Relaxed structures: monolayer GeSe on TaC(100)

The learned potential PET-MAD placed the sheet on the contact. DFT then relaxed the sheet and the contact's outer planes.

The sheet on a slab of the contact (C48Ge14Se14Ta48), relaxed in r2SCAN+rVV10:
124
Lattice="-7.5366 4.6279 0 -3.7683 -13.8836 0 0 0 26.5796" pbc="T T F"
C -4.396 -10.798 7.028
C -8.165 -8.484 7.028
C -5.024 -7.713 7.028
C -1.884 -6.942 7.028
C -8.793 -5.399 7.028
C -5.652 -4.628 7.028
C -2.512 -3.857 7.028
C -6.281 -1.543 7.028
C -3.14 -0.771 7.028
C 0 0 7.028
C -6.909 1.543 7.028
C -3.768 2.314 7.028
Ta -6.281 -9.641 7.209
Ta -3.14 -8.87 7.209
Ta -10.049 -7.327 7.209
Ta -6.909 -6.556 7.209
Ta -3.768 -5.785 7.209
Ta -7.537 -3.471 7.209
Ta -4.396 -2.7 7.209
Ta -1.256 -1.928 7.209
Ta -8.165 -0.386 7.209
Ta -5.024 0.386 7.209
Ta -1.884 1.157 7.209
Ta -5.652 3.471 7.209
C -6.281 -9.641 9.241
C -3.14 -8.87 9.241
C -10.049 -7.327 9.241
C -6.909 -6.556 9.241
C -3.768 -5.785 9.241
C -7.537 -3.471 9.241
C -4.396 -2.7 9.241
C -1.256 -1.928 9.241
C -8.165 -0.386 9.241
C -5.024 0.386 9.241
C -1.884 1.157 9.241
C -5.652 3.471 9.241
Ta -4.396 -10.798 9.366
Ta -8.165 -8.484 9.366
Ta -5.024 -7.713 9.366
Ta -1.884 -6.942 9.366
Ta -8.793 -5.399 9.366
Ta -5.652 -4.628 9.366
Ta -2.512 -3.857 9.366
Ta -6.281 -1.543 9.366
Ta -3.14 -0.771 9.366
Ta 0 0 9.366
Ta -6.909 1.543 9.366
Ta -3.768 2.314 9.366
Ta -6.281 -9.641 11.443
Ta -3.14 -8.87 11.443
Ta -10.049 -7.327 11.443
Ta -6.909 -6.556 11.443
Ta -3.768 -5.785 11.443
Ta -7.537 -3.471 11.443
Ta -4.396 -2.7 11.443
Ta -1.256 -1.928 11.443
Ta -8.165 -0.386 11.443
Ta -5.024 0.386 11.443
Ta -1.884 1.157 11.443
Ta -5.652 3.471 11.443
C -4.396 -10.798 11.552
C -8.165 -8.484 11.552
C -5.024 -7.713 11.552
C -1.884 -6.942 11.552
C -8.793 -5.399 11.552
C -5.652 -4.628 11.552
C -2.512 -3.857 11.552
C -6.281 -1.543 11.552
C -3.14 -0.771 11.552
C 0 0 11.552
C -6.909 1.543 11.552
C -3.768 2.314 11.552
Ta -7.503 -11.524 13.598
Ta -4.34 -10.778 13.618
Ta -8.201 -8.469 13.601
Ta -5.06 -7.708 13.623
Ta -1.915 -6.973 13.599
Ta -8.755 -5.385 13.591
Ta -5.626 -4.598 13.618
Ta -2.473 -3.846 13.628
Ta -6.328 -1.568 13.588
Ta -3.19 -0.798 13.625
Ta -0.038 -0.04 13.621
Ta -6.865 1.547 13.607
C -6.284 -9.645 13.748
C -3.142 -8.87 13.747
C -10.053 -7.317 13.738
C -6.915 -6.56 13.744
C -4.395 -2.692 13.734
C -1.258 -1.934 13.738
C -8.159 -0.387 13.725
C -5.022 0.385 13.728
C -5.649 3.468 13.739
C -3.773 -5.793 13.754
C -7.538 -3.467 13.756
C -1.887 1.158 13.793
Ge -1.99 -4.233 16.429
Ge -5.853 0.847 16.447
Ge -5.62 -8.604 16.495
Ge -5.604 -4.212 16.545
Se -3.787 -0.65 16.54
Ge -9.255 -8.388 16.577
Se -7.529 4.024 16.577
Se -3.751 -10.313 16.699
Ge -9.414 -3.852 16.678
Ge -1.891 1.163 16.715
Se -7.516 -10.313 16.782
Se -7.539 -1.122 16.775
Se -7.6 -5.664 16.914
Se -3.769 -5.872 17.09
Se -1.896 -3.12 18.733
Se -5.588 -3.212 18.916
Ge -3.768 -1.442 19.008
Se -5.751 1.44 18.955
Se -5.669 -8.028 19.065
Se -9.415 -7.9 19.138
Ge -7.579 3.198 19.062
Se -9.381 -3.391 19.227
Se -5.672 -12.508 19.302
Ge -7.577 -10.789 19.296
Ge -3.764 -10.814 19.273
Ge -7.518 -1.605 19.273
Ge -7.498 -6.266 19.403
Ge -3.776 -6.373 19.552

The sheet on a slab of the contact (C60Ge14Se14Ta60), relaxed in r2SCAN+rVV10:
148
Lattice="-7.5366 4.6279 0 -3.7683 -13.8836 0 0 0 28.804" pbc="T T F"
C -6.281 -9.641 7.026
C -3.14 -8.87 7.026
C -10.049 -7.327 7.026
C -6.909 -6.556 7.026
C -3.768 -5.785 7.026
C -7.537 -3.471 7.026
C -4.396 -2.7 7.026
C -1.256 -1.928 7.026
C -8.165 -0.386 7.026
C -5.024 0.386 7.026
C -1.884 1.157 7.026
C -5.652 3.471 7.026
Ta -4.396 -10.798 7.215
Ta -8.165 -8.484 7.215
Ta -5.024 -7.713 7.215
Ta -1.884 -6.942 7.215
Ta -8.793 -5.399 7.215
Ta -5.652 -4.628 7.215
Ta -2.512 -3.857 7.215
Ta -6.281 -1.543 7.215
Ta -3.14 -0.771 7.215
Ta 0 0 7.215
Ta -6.909 1.543 7.215
Ta -3.768 2.314 7.215
C -4.396 -10.798 9.302
Ta -6.281 -9.641 9.311
Ta -3.14 -8.87 9.311
C -8.165 -8.484 9.302
C -5.024 -7.713 9.302
Ta -10.049 -7.327 9.311
C -1.884 -6.942 9.302
Ta -6.909 -6.556 9.311
Ta -3.768 -5.785 9.311
C -8.793 -5.399 9.302
C -5.652 -4.628 9.302
C -2.512 -3.857 9.302
Ta -7.537 -3.471 9.311
Ta -4.396 -2.7 9.311
Ta -1.256 -1.928 9.311
C -6.281 -1.543 9.302
C -3.14 -0.771 9.302
Ta -8.165 -0.386 9.311
C 0 0 9.302
Ta -5.024 0.386 9.311
Ta -1.884 1.157 9.311
C -6.909 1.543 9.302
C -3.768 2.314 9.302
Ta -5.652 3.471 9.311
Ta -4.396 -10.798 11.519
C -6.281 -9.641 11.531
C -3.14 -8.87 11.531
Ta -8.165 -8.484 11.519
Ta -5.024 -7.713 11.519
C -10.049 -7.327 11.531
Ta -1.884 -6.942 11.519
C -6.909 -6.556 11.531
C -3.768 -5.785 11.531
Ta -8.793 -5.399 11.519
Ta -5.652 -4.628 11.519
Ta -2.512 -3.857 11.519
C -7.537 -3.471 11.531
C -4.396 -2.7 11.531
C -1.256 -1.928 11.531
Ta -6.281 -1.543 11.519
Ta -3.14 -0.771 11.519
C -8.165 -0.386 11.531
Ta 0 0 11.519
C -5.024 0.386 11.531
C -1.884 1.157 11.531
Ta -6.909 1.543 11.519
Ta -3.768 2.314 11.519
C -5.652 3.471 11.531
C -4.396 -10.798 13.747
C -8.165 -8.484 13.747
C -5.024 -7.713 13.747
C -1.884 -6.942 13.747
C -8.793 -5.399 13.747
C -5.652 -4.628 13.747
C -2.512 -3.857 13.747
C -6.281 -1.543 13.747
C -3.14 -0.771 13.747
C 0 0 13.747
C -6.909 1.543 13.747
C -3.768 2.314 13.747
Ta -6.281 -9.641 13.762
Ta -3.14 -8.87 13.762
Ta -10.049 -7.327 13.762
Ta -6.909 -6.556 13.762
Ta -3.768 -5.785 13.762
Ta -7.537 -3.471 13.762
Ta -4.396 -2.7 13.762
Ta -1.256 -1.928 13.762
Ta -8.165 -0.386 13.762
Ta -5.024 0.386 13.762
Ta -1.884 1.157 13.762
Ta -5.652 3.471 13.762
Ta -3.211 -0.797 15.847
Ta -7.461 -11.554 15.877
Ta -4.344 -10.742 15.86
Ta -8.228 -8.54 15.885
Ta -5.074 -7.701 15.858
Ta -1.943 -6.941 15.891
Ta -8.712 -5.368 15.885
Ta -5.597 -4.619 15.852
Ta -2.463 -3.793 15.883
Ta -6.33 -1.6 15.861
Ta -0.071 -0.039 15.888
Ta -6.844 1.558 15.895
C -5.646 -12.724 15.982
C -6.279 -9.643 16
C -3.144 -8.869 16.003
C -6.91 -6.535 16
C -3.78 -5.798 16.009
C -7.538 -3.47 16.011
C -4.396 -2.695 16.023
C -1.252 -1.914 16.004
C -8.169 -0.397 16.011
C -5.014 0.382 15.979
C -5.653 3.465 16.004
C -10.053 -7.325 16.064
Ge -2.49 -7.863 18.648
Ge -6.445 1.111 18.606
Ge -2.79 1.591 18.606
Ge -6.117 -7.644 18.73
Ge -2.509 -3.558 18.703
Se -0.681 0.161 18.724
Se -8.17 -9.083 18.77
Ge -10.056 -7.306 18.887
Se -8.181 -4.935 18.889
Ge -6.334 -3.063 18.852
Se -4.382 -9.573 18.957
Se -4.453 -0.382 18.985
Se -4.55 -4.906 19.097
Se -8.2 -0.512 19.341
Se -6.306 2.273 20.876
Se -2.474 -2.477 21
Se -6.394 -11.688 21.1
Ge -0.656 -0.688 21.15
Ge -8.219 -9.924 21.234
Se -2.579 -7.287 21.237
Se -6.3 -7.159 21.323
Se -6.276 -2.643 21.435
Ge -4.444 -10.045 21.473
Se -10.084 -7.14 21.509
Ge -8.183 -5.455 21.474
Ge -4.403 -0.876 21.465
Ge -4.403 -5.525 21.591
Ge -8.223 -1.021 21.794
